Relaxed structures from a DFT study of these cases:
- an O vacancy with added Cl near the interface of orthorhombic Hf0.5Zr0.5O2(100) on amorphous SiO2
- an O vacancy near the interface of orthorhombic Hf0.5Zr0.5O2(100) on amorphous SiO2

They can include metastable forms and reference structures, such as a clean host or a free molecule. Learned potentials proposed many of the starting structures, and made any amorphous part.

A periodic cell (ClHf25O173Si37Zr25, charge -3), relaxed in r2SCAN:
261
Lattice="11.3069 0 0 0.0483 11.343 0 0 0 25.8547" pbc="T T T"
O 9.691 7.983 0.049
O 11.186 10.275 0.018
O 2.878 5.98 0.129
O 6.737 1.005 0.205
O 9.312 1.874 0.231
O 4.936 7.587 0.205
O 0.374 6.804 0.278
O 7.273 8.777 0.26
O 4.84 4.053 0.362
O 2.453 10.903 0.369
Zr 9.125 4.103 0.873
Zr 2.401 1.865 0.973
Hf 1.085 5.012 1.004
Hf 3.564 9.287 1.069
Zr 11.262 8.61 1.199
Zr 4.621 5.765 1.293
Zr 6.851 10.586 1.33
Hf 10.471 0.658 1.44
Hf 5.897 2.758 1.383
Hf 8.202 7.306 1.518
O 10.972 3.592 1.746
O 8.835 10.814 1.721
O 4.226 1.583 1.778
O 6.572 6.137 1.769
O 1.863 8.434 1.841
O 7.666 3.303 2.427
O 9.068 5.455 2.428
O 5.23 10.088 2.381
O 0.953 1.104 2.457
O 2.039 3.411 2.459
O 3.126 5.591 2.628
O 9.907 7.979 2.6
O 4.153 7.892 2.656
O 11.054 10.272 2.665
O 6.456 1.006 2.78
O 5.224 4.074 2.944
O 0.645 6.138 2.902
O 7.431 8.969 2.865
O 2.982 10.721 3.036
O 9.78 1.636 3.12
Zr 4.573 0.498 3.626
Zr 0.229 2.893 3.62
Zr 7.127 5.218 3.6
Zr 2.379 7.335 3.597
Zr 9.266 9.773 3.696
Hf 7.919 1.862 4.031
Hf 3.423 4.098 4.013
Hf 10.157 6.357 3.988
Hf 5.663 8.56 3.958
Hf 1.242 10.917 3.984
O 3.487 2.006 4.458
O 10.316 4.238 4.516
O 5.748 6.535 4.492
O 1.219 8.82 4.474
O 8.1 11.155 4.56
O 0.507 1.316 5.031
O 5.068 10.354 5.041
O 7.28 3.589 5.099
O 2.727 5.843 5.115
O 9.509 8.166 5.064
O 10.715 10.421 5.245
O 1.671 3.586 5.251
O 8.502 5.809 5.279
O 3.912 8.126 5.259
O 6.168 1.323 5.36
O 4.644 4.263 5.729
O 0.148 6.556 5.681
O 6.923 8.835 5.667
O 2.478 11.113 5.718
O 9.162 2.034 5.77
Zr 0.06 8.643 6.238
Zr 2.304 1.84 6.286
Zr 9.093 4.089 6.321
Zr 4.548 6.371 6.258
Zr 6.862 10.917 6.301
Hf 10.363 0.643 6.602
Hf 1.327 5.191 6.647
Hf 8.065 7.434 6.567
Hf 3.659 9.707 6.61
Hf 5.865 2.928 6.653
O 6.386 6.22 7.121
O 1.932 8.568 7.096
O 4.133 1.785 7.2
O 10.95 4.016 7.173
O 8.697 10.858 7.168
O 0.808 1.185 7.601
O 9.809 7.974 7.595
O 3.122 5.684 7.71
O 5.397 10.287 7.713
O 7.613 3.457 7.762
O 11.118 10.22 7.76
O 8.732 5.723 7.862
O 4.268 8.035 7.905
O 6.528 1.188 7.983
O 1.984 3.436 7.969
O 0.718 6.352 8.328
O 7.427 8.551 8.331
O 9.761 1.778 8.441
O 5.222 3.987 8.447
O 3.061 10.902 8.354
Zr 9.278 9.671 8.839
Zr 0.159 2.934 8.948
Zr 6.924 5.265 8.929
Zr 2.474 7.485 8.862
Zr 4.735 0.698 8.955
Hf 1.226 10.887 9.125
Hf 10.147 6.53 9.195
Hf 7.928 1.941 9.349
Hf 3.411 4.125 9.344
Hf 5.681 8.746 9.346
O 5.659 6.648 9.746
O 1.395 8.907 9.705
O 10.289 4.376 9.821
O 3.519 2.041 9.999
O 8.217 11.285 9.995
O 0.657 1.281 10.129
O 2.696 5.905 10.307
O 10.656 10.498 10.27
O 7.284 3.724 10.44
O 8.362 5.979 10.442
O 9.199 8.23 10.355
O 5.019 10.549 10.383
O 6.156 1.513 10.619
O 1.593 3.618 10.673
O 3.946 8.298 10.663
O 11.189 6.532 11.018
O 4.638 4.342 11.08
O 6.834 8.972 11.107
O 2.277 10.941 11.115
O 9.149 2.235 11.165
Zr 11.119 8.661 11.155
Zr 2.189 1.625 11.509
Zr 9.053 4.31 11.483
Zr 4.433 6.459 11.521
Zr 6.814 11.015 11.649
Hf 9.995 0.45 11.677
Hf 1.203 5.312 11.865
Hf 8.14 7.553 11.949
Hf 5.92 3.088 12.063
Hf 3.595 9.813 12.193
O 6.355 6.319 12.263
Cl 1.817 8.037 12.42
O 10.874 4.016 12.539
O 0.266 1.506 12.629
O 8.489 11.138 12.641
O 3.558 0.836 12.913
O 3.036 5.674 12.923
O 9.838 8.208 12.917
O 10.97 10.383 12.896
O 8.787 5.8 13.044
O 6.154 1.316 13.128
O 5.32 10.392 13.192
O 1.907 3.228 13.308
O 7.465 3.782 13.261
O 4.605 7.685 13.318
Si 0.279 2.889 13.428
O 4.53 3.337 13.596
Si 6.077 7.164 13.701
O 7.258 8.213 13.716
Si 4.902 0.537 13.799
O 0.813 5.777 13.866
Si 10.39 9.315 13.967
O 2.809 9.858 14.122
Si 7.827 5.111 14.174
Si 3.172 3.491 14.4
Si 2.299 6.064 14.395
O 6.487 5.919 14.716
O 0.363 8.806 14.817
O 11.044 2.708 14.898
Si 1.958 8.948 15.132
O 9.277 9.637 15.126
O 2.532 7.417 15.242
O 2.912 4.835 15.267
O 4.842 0.706 15.429
O 2.872 2.311 15.49
O 8.744 4.944 15.507
O 0.394 0.301 15.969
Si 11.087 1.766 16.202
Si 4.13 1.836 16.373
O 9.566 7.348 16.434
O 9.537 1.557 16.627
O 5.061 3.174 16.556
Si 9.285 8.947 16.594
Si 9.451 5.763 16.714
O 1.883 9.584 16.657
O 10.849 5.016 17.073
Si 0.62 10.484 17.115
O 0.564 2.619 17.335
O 7.514 3.071 17.323
O 7.864 9.145 17.425
O 10.533 9.659 17.384
Si 6.056 3.587 17.757
O 3.703 1.397 17.882
Si 8.716 2.167 17.869
Si 11.111 3.807 18.132
O 8.667 5.571 18.105
O 6.122 5.162 18.158
O 0.929 11.317 18.481
O 8.08 0.951 18.708
O 9.75 3.1 18.713
Si 7.136 8.907 18.883
Si 7.376 5.804 19.007
O 5.59 2.744 19.057
O 5.517 9.042 19.169
Si 4.279 1.843 19.349
O 7.368 7.376 19.303
O 0.688 4.317 19.356
O 1.325 6.889 19.686
O 7.837 9.946 19.904
Si 8.484 0.054 19.988
O 0.607 9.368 20.048
Si 0.366 10.946 19.951
O 10.111 11.244 20.038
O 4.729 0.512 20.118
O 3.324 2.65 20.395
O 7.501 5.043 20.418
Si 1.186 5.431 20.387
O 3.134 8.709 20.402
Si 1.591 8.228 20.57
Si 4.744 8.771 20.601
O 2.652 5.078 20.931
O 1.008 0.437 21.13
O 5.105 4.348 21.2
O 8.03 0.842 21.295
O 5.25 7.423 21.339
Si 3.594 3.892 21.45
Si 4.702 0.143 21.704
Si 6.611 4.594 21.694
O 0.188 5.544 21.656
O 5.118 9.924 21.68
O 1.089 7.951 22.083
O 7.258 3.227 22.232
O 3.27 0.377 22.34
Si 7.256 1.634 22.443
O 5.75 1.061 22.513
Si 1.706 0.654 22.568
O 6.539 5.745 22.824
Si 0.468 6.637 22.842
Si 5.495 6.993 22.899
O 3.409 3.653 23.037
O 1.423 2.149 23.114
O 4.108 6.629 23.613
O 10.42 6.811 23.681
O 6.188 8.191 23.746
O 1.234 10.93 23.67
O 8.062 1.355 23.804
O 1.654 6.195 23.813
Si 2.516 2.85 24.154
Si 2.854 6.928 24.654
O 3.296 1.701 24.946
O 2.698 8.464 25.101
Si 7.893 1.856 25.318
Si 10.185 6.468 25.285
Si 5.897 8.62 25.274
Si 1.146 11.096 25.273
O 1.881 3.592 25.486
O 10.71 4.826 25.514
O 7.387 3.361 25.627
O 5.218 10.049 25.626
O 8.633 5.902 25.75
O 0.608 1.231 25.764

A periodic cell (ClHf25O173Si37Zr25, net moment 1 μB), relaxed in r2SCAN:
261
Lattice="11.3069 0 0 0.0483 11.343 0 0 0 25.8547" pbc="T T T"
O 9.674 8.006 0.001
O 11.178 10.284 0.023
O 6.719 1.08 0.151
O 2.866 6.018 0.172
O 4.935 7.656 0.227
O 7.253 8.852 0.248
O 9.295 1.902 0.293
O 0.331 6.793 0.317
O 4.86 4.127 0.4
O 2.435 10.929 0.373
Zr 9.099 4.139 0.947
Hf 1.079 4.983 0.939
Zr 2.409 1.858 0.953
Hf 3.544 9.307 1.055
Zr 11.281 8.623 1.187
Zr 4.634 5.847 1.304
Zr 6.82 10.706 1.27
Hf 10.456 0.624 1.435
Hf 5.899 2.791 1.358
Hf 8.219 7.413 1.397
O 8.786 10.753 1.731
O 4.238 1.608 1.776
O 10.904 3.701 1.823
O 6.588 6.204 1.85
O 1.85 8.458 1.874
O 7.677 3.337 2.427
O 2.015 3.432 2.435
O 5.308 10.104 2.408
O 0.928 1.107 2.461
O 8.887 5.625 2.579
O 9.899 7.944 2.556
O 6.471 1.042 2.733
O 3.199 5.604 2.678
O 4.148 7.934 2.655
O 11.028 10.252 2.679
O 0.689 6.139 2.934
O 5.274 4.045 3.001
O 7.467 8.686 2.961
O 3 10.738 3.034
O 9.776 1.63 3.109
Zr 4.587 0.53 3.621
Zr 0.25 2.872 3.618
Zr 2.409 7.348 3.622
Zr 7.047 5.135 3.651
Zr 9.254 9.717 3.721
Hf 7.936 1.83 4.015
Hf 3.413 4.098 4.029
Hf 10.294 6.32 4.014
Hf 5.633 8.611 3.965
Hf 1.246 10.9 3.984
O 3.473 2.004 4.455
O 10.315 4.254 4.51
O 5.805 6.551 4.464
O 1.222 8.809 4.494
O 8.057 11.116 4.508
O 0.495 1.303 5.041
O 5.043 10.362 5.05
O 7.28 3.574 5.061
O 2.731 5.838 5.138
O 9.549 8.112 5.054
O 1.663 3.576 5.238
O 8.453 5.846 5.216
O 6.152 1.322 5.315
O 3.925 8.107 5.262
O 10.697 10.405 5.257
O 4.663 4.274 5.718
O 0.163 6.534 5.721
O 6.933 8.831 5.673
O 2.453 11.097 5.726
O 9.149 2.028 5.759
Zr 2.297 1.819 6.297
Zr 9.091 4.098 6.297
Zr 4.55 6.373 6.293
Zr 0.057 8.653 6.273
Zr 6.819 10.92 6.287
Hf 10.365 0.649 6.607
Hf 8.088 7.44 6.588
Hf 3.638 9.699 6.632
Hf 5.844 2.902 6.662
Hf 1.347 5.155 6.67
O 6.407 6.233 7.106
O 1.918 8.578 7.126
O 8.669 10.844 7.119
O 4.126 1.761 7.189
O 10.934 3.986 7.168
O 0.817 1.156 7.626
O 9.862 7.97 7.638
O 7.609 3.45 7.725
O 3.13 5.681 7.72
O 5.391 10.268 7.716
O 8.749 5.7 7.84
O 11.04 10.235 7.805
O 6.51 1.189 7.946
O 4.271 8.008 7.874
O 1.98 3.419 7.953
O 0.725 6.295 8.348
O 7.457 8.565 8.317
O 9.755 1.742 8.43
O 5.219 3.976 8.429
O 3.047 10.862 8.375
Zr 9.165 9.76 8.822
Zr 6.91 5.247 8.927
Zr 2.479 7.469 8.891
Zr 4.734 0.675 8.978
Zr 0.169 2.894 8.959
Hf 10.174 6.41 9.172
Hf 1.213 10.849 9.159
Hf 7.913 1.946 9.325
Hf 5.668 8.744 9.334
Hf 3.407 4.086 9.366
O 5.668 6.646 9.706
O 1.179 8.806 9.664
O 10.262 4.34 9.799
O 8.114 11.26 9.871
O 3.502 2.007 9.98
O 0.608 1.236 10.172
O 9.456 8.17 10.218
O 2.696 5.869 10.303
O 10.586 10.474 10.297
O 7.295 3.718 10.418
O 8.38 5.976 10.417
O 5.043 10.514 10.395
O 6.153 1.507 10.604
O 3.906 8.282 10.586
O 1.588 3.582 10.656
O 11.219 6.519 11.013
O 6.958 8.964 10.994
O 9.143 2.201 11.145
O 4.657 4.333 11.056
O 2.259 10.879 11.106
Zr 11.163 8.727 11.297
Zr 2.201 1.578 11.536
Zr 9.042 4.291 11.502
Zr 4.432 6.448 11.487
Zr 6.829 11.017 11.639
Hf 10.087 0.488 11.7
Hf 1.222 5.288 11.878
Hf 8.188 7.552 11.876
Hf 5.922 3.076 12.075
O 6.371 6.361 12.191
Hf 3.622 9.789 12.257
Cl 1.861 7.991 12.414
O 10.882 3.98 12.525
O 8.545 11.115 12.554
O 0.305 1.481 12.693
O 3.595 0.751 12.891
O 3.083 5.671 12.925
O 9.851 8.194 12.916
O 11.012 10.311 12.895
O 8.786 5.808 13.012
O 6.19 1.298 13.111
O 7.463 3.81 13.237
O 4.635 7.77 13.212
O 5.381 10.372 13.196
O 1.929 3.222 13.305
Si 0.301 2.892 13.463
O 4.531 3.288 13.569
Si 6.101 7.22 13.62
O 7.304 8.245 13.603
Si 4.949 0.517 13.809
O 0.849 5.743 13.861
Si 10.394 9.283 14.013
O 2.805 9.829 14.128
Si 7.821 5.146 14.165
Si 3.19 3.454 14.414
Si 2.334 6.033 14.404
O 6.475 5.982 14.647
O 0.379 8.745 14.812
O 11.053 2.713 14.921
O 9.28 9.631 15.14
O 2.573 7.396 15.228
Si 1.966 8.916 15.158
O 2.946 4.805 15.268
O 4.875 0.694 15.425
O 2.891 2.263 15.48
O 8.715 4.98 15.497
O 0.4 0.292 15.979
Si 11.086 1.756 16.227
Si 4.15 1.814 16.386
O 9.563 7.354 16.431
O 5.059 3.168 16.545
O 9.533 1.547 16.627
Si 9.282 8.948 16.628
Si 9.441 5.769 16.725
O 1.885 9.564 16.662
O 10.83 4.999 17.053
Si 0.631 10.479 17.132
O 7.51 3.079 17.297
O 0.563 2.612 17.353
O 7.862 9.156 17.441
O 10.544 9.654 17.39
Si 6.057 3.597 17.747
O 3.729 1.371 17.89
Si 8.7 2.168 17.862
Si 11.095 3.805 18.133
O 6.123 5.173 18.143
O 8.663 5.587 18.115
O 0.962 11.292 18.496
O 8.047 0.96 18.698
O 9.733 3.1 18.707
Si 7.127 8.924 18.903
Si 7.364 5.818 19.01
O 5.59 2.764 19.051
O 5.508 9.071 19.186
O 7.347 7.388 19.312
Si 4.294 1.848 19.355
O 0.669 4.331 19.351
O 1.295 6.906 19.693
O 7.839 9.962 19.919
Si 8.477 0.076 19.978
Si 0.354 10.951 19.957
O 10.109 11.294 20.004
O 0.553 9.372 20.104
O 4.764 0.542 20.153
O 3.318 2.657 20.386
O 7.488 5.06 20.424
Si 1.171 5.441 20.378
O 3.105 8.741 20.391
Si 1.572 8.24 20.578
Si 4.714 8.796 20.601
O 2.638 5.094 20.926
O 1.01 0.444 21.13
O 5.091 4.371 21.198
O 8.041 0.873 21.29
O 5.2 7.438 21.346
Si 3.583 3.906 21.427
Si 4.716 0.158 21.73
Si 6.595 4.615 21.693
O 0.188 5.534 21.666
O 5.083 9.93 21.704
O 1.119 7.936 22.11
O 7.229 3.249 22.254
O 3.283 0.425 22.368
Si 7.268 1.655 22.438
Si 1.709 0.66 22.556
O 5.782 1.037 22.567
O 6.509 5.766 22.835
Si 0.468 6.628 22.837
Si 5.468 7.013 22.892
O 3.395 3.67 23.026
O 1.408 2.143 23.137
O 4.091 6.668 23.653
O 10.411 6.796 23.681
O 6.168 8.215 23.748
O 1.237 10.935 23.669
O 8.116 1.41 23.797
O 1.617 6.194 23.872
Si 2.514 2.86 24.127
Si 2.829 6.943 24.668
O 3.305 1.74 24.965
O 2.659 8.477 25.152
Si 5.871 8.682 25.25
Si 7.921 1.919 25.291
Si 10.184 6.462 25.268
Si 1.132 11.115 25.257
O 1.867 3.599 25.476
O 10.675 4.81 25.516
O 7.424 3.422 25.64
O 5.197 10.11 25.627
O 0.583 1.241 25.78
O 8.632 5.917 25.81

A periodic cell (ClHf25O173Si37Zr25, net moment 1 μB), relaxed in r2SCAN:
261
Lattice="11.3069 0 0 0.0483 11.343 0 0 0 25.8547" pbc="T T T"
O 9.673 8.005 0.006
O 11.177 10.281 0.028
O 6.719 1.077 0.147
O 2.866 6.016 0.169
O 4.934 7.654 0.229
O 9.294 1.898 0.295
O 0.33 6.792 0.32
O 7.251 8.85 0.252
O 4.86 4.125 0.397
O 2.433 10.927 0.376
Zr 9.098 4.138 0.946
Hf 1.079 4.981 0.938
Zr 2.407 1.855 0.953
Hf 3.543 9.304 1.058
Zr 11.279 8.62 1.193
Zr 4.633 5.843 1.303
Zr 6.818 10.706 1.27
Hf 10.454 0.62 1.437
Hf 5.898 2.789 1.354
Hf 8.217 7.411 1.401
O 8.784 10.748 1.734
O 4.237 1.605 1.775
O 10.902 3.7 1.823
O 6.586 6.201 1.851
O 1.848 8.457 1.878
O 7.675 3.335 2.426
O 2.012 3.43 2.43
O 5.307 10.102 2.41
O 0.925 1.104 2.465
O 8.885 5.623 2.58
O 9.896 7.942 2.561
O 6.471 1.04 2.728
O 3.194 5.603 2.673
O 4.147 7.933 2.659
O 11.025 10.249 2.685
O 0.686 6.139 2.938
O 5.27 4.043 2.998
O 7.465 8.68 2.967
O 2.997 10.735 3.039
O 9.774 1.627 3.11
Zr 4.587 0.53 3.619
Zr 0.247 2.869 3.617
Zr 2.407 7.346 3.624
Zr 7.045 5.131 3.651
Zr 9.25 9.715 3.725
Hf 7.933 1.827 4.014
Hf 3.408 4.096 4.023
Hf 10.292 6.317 4.017
Hf 5.631 8.607 3.969
Hf 1.244 10.898 3.99
O 3.464 2 4.447
O 10.31 4.25 4.509
O 5.803 6.547 4.465
O 1.22 8.806 4.502
O 8.05 11.112 4.509
O 0.49 1.302 5.047
O 7.275 3.57 5.059
O 2.728 5.833 5.133
O 9.546 8.11 5.058
O 5.037 10.359 5.052
O 1.657 3.575 5.228
O 8.45 5.843 5.217
O 6.146 1.319 5.305
O 3.922 8.1 5.268
O 10.692 10.402 5.266
O 4.655 4.269 5.715
O 0.155 6.532 5.728
O 6.93 8.829 5.68
O 2.442 11.088 5.734
O 9.145 2.022 5.758
Zr 2.297 1.823 6.295
Zr 9.089 4.092 6.298
Zr 4.547 6.363 6.293
Zr 0.05 8.651 6.279
Zr 6.806 10.923 6.284
Hf 10.369 0.653 6.613
Hf 8.089 7.435 6.588
Hf 3.63 9.694 6.634
Hf 5.837 2.895 6.661
Hf 1.346 5.148 6.666
O 6.403 6.238 7.108
O 1.908 8.555 7.139
O 8.662 10.843 7.118
O 4.127 1.738 7.165
O 10.928 3.981 7.167
O 0.826 1.152 7.638
O 9.858 7.965 7.643
O 7.605 3.447 7.722
O 3.12 5.69 7.715
O 5.391 10.254 7.714
O 8.745 5.696 7.84
O 11.03 10.234 7.82
O 6.502 1.191 7.939
O 1.981 3.421 7.929
O 4.263 8 7.882
O 7.471 8.564 8.329
O 9.744 1.735 8.424
O 5.212 3.978 8.419
O 0.728 6.275 8.359
O 3.04 10.814 8.381
Zr 9.139 9.78 8.818
Zr 6.901 5.24 8.926
Zr 2.488 7.451 8.889
Zr 4.717 0.669 8.988
Zr 0.178 2.892 8.968
Hf 10.177 6.4 9.168
Hf 1.214 10.87 9.176
Hf 7.905 1.947 9.316
Hf 5.662 8.743 9.336
Hf 3.401 4.04 9.385
O 5.676 6.65 9.708
O 1.148 8.783 9.669
O 10.247 4.34 9.794
O 8.093 11.25 9.846
O 3.47 1.983 9.894
O 0.557 1.237 10.187
O 9.527 8.178 10.218
O 2.714 5.864 10.302
O 10.593 10.455 10.305
O 7.293 3.715 10.414
O 8.382 5.989 10.413
O 5.044 10.497 10.409
O 6.147 1.498 10.611
O 1.55 3.609 10.617
O 3.893 8.26 10.565
O 11.225 6.523 11.021
O 6.983 8.958 10.982
O 9.136 2.192 11.138
O 4.671 4.337 11.054
O 2.238 10.803 11.098
Zr 11.192 8.747 11.296
Zr 9.035 4.285 11.499
Zr 4.438 6.438 11.49
Zr 2.192 1.581 11.593
Zr 6.835 11.017 11.647
Hf 10.126 0.515 11.696
Hf 1.226 5.281 11.874
Hf 8.191 7.547 11.869
Hf 5.899 3.063 12.086
O 6.382 6.361 12.186
Hf 3.614 9.801 12.259
Cl 1.87 7.973 12.415
O 10.879 3.979 12.522
O 8.575 11.104 12.522
O 0.27 1.479 12.767
O 3.603 0.69 12.911
O 3.087 5.664 12.93
O 9.885 8.176 12.891
O 11.046 10.273 12.876
O 8.787 5.803 13.009
O 6.194 1.281 13.122
O 7.461 3.803 13.234
O 4.643 7.758 13.212
O 5.407 10.348 13.201
O 1.925 3.238 13.32
Si 0.298 2.913 13.489
O 4.546 3.293 13.601
Si 6.111 7.214 13.618
O 7.323 8.233 13.597
Si 4.962 0.485 13.823
O 0.85 5.737 13.863
Si 10.404 9.266 14.007
O 2.804 9.812 14.137
Si 7.824 5.136 14.162
Si 3.193 3.451 14.424
Si 2.334 6.022 14.41
O 6.482 5.978 14.645
O 0.378 8.73 14.818
O 11.064 2.762 14.957
O 9.28 9.616 15.12
O 2.57 7.385 15.236
Si 1.967 8.905 15.168
O 2.945 4.8 15.281
O 4.881 0.674 15.438
O 2.894 2.25 15.481
O 8.723 4.974 15.493
O 0.403 0.305 15.976
Si 11.094 1.771 16.237
Si 4.152 1.8 16.389
O 9.563 7.351 16.43
O 5.059 3.155 16.548
O 9.54 1.553 16.632
Si 9.278 8.946 16.617
Si 9.441 5.766 16.724
O 1.876 9.563 16.666
O 10.831 5 17.064
Si 0.625 10.487 17.127
O 7.51 3.077 17.3
O 0.568 2.611 17.379
O 7.856 9.155 17.427
O 10.533 9.666 17.376
Si 6.055 3.59 17.749
O 3.727 1.363 17.894
Si 8.702 2.17 17.866
Si 11.094 3.807 18.146
O 6.115 5.166 18.142
O 8.655 5.583 18.109
O 0.952 11.296 18.494
O 8.052 0.958 18.699
O 9.73 3.104 18.716
Si 7.124 8.924 18.893
Si 7.357 5.816 19.004
O 5.589 2.758 19.055
O 5.508 9.077 19.185
O 7.338 7.387 19.298
Si 4.291 1.844 19.358
O 0.665 4.335 19.364
O 1.304 6.908 19.698
O 7.847 9.955 19.908
Si 8.478 0.072 19.978
Si 0.354 10.951 19.958
O 10.11 11.294 20.018
O 0.555 9.371 20.099
O 4.76 0.539 20.16
O 3.316 2.656 20.388
O 7.485 5.064 20.421
Si 1.173 5.446 20.387
O 3.108 8.748 20.398
Si 1.576 8.245 20.581
Si 4.719 8.8 20.603
O 2.637 5.093 20.936
O 1.017 0.44 21.129
O 5.091 4.368 21.198
O 8.028 0.862 21.29
O 5.204 7.44 21.345
Si 3.583 3.903 21.43
Si 4.717 0.158 21.737
Si 6.595 4.614 21.691
O 0.186 5.544 21.671
O 5.092 9.931 21.708
O 1.119 7.945 22.113
O 7.233 3.248 22.247
O 3.284 0.417 22.377
Si 7.266 1.655 22.437
Si 1.71 0.656 22.558
O 5.778 1.043 22.574
O 6.508 5.764 22.834
Si 0.466 6.636 22.84
Si 5.469 7.013 22.892
O 3.398 3.666 23.029
O 1.409 2.139 23.137
O 4.09 6.67 23.651
O 10.41 6.803 23.685
O 1.233 10.932 23.672
O 8.118 1.412 23.795
O 6.17 8.212 23.751
O 1.615 6.199 23.873
Si 2.514 2.857 24.128
Si 2.83 6.944 24.668
O 3.304 1.737 24.967
O 2.659 8.477 25.154
Si 7.922 1.917 25.29
Si 10.183 6.462 25.271
Si 5.87 8.679 25.252
Si 1.13 11.112 25.26
O 1.865 3.596 25.475
O 10.674 4.81 25.515
O 7.425 3.42 25.638
O 5.196 10.107 25.629
O 0.581 1.238 25.783
O 8.631 5.916 25.811
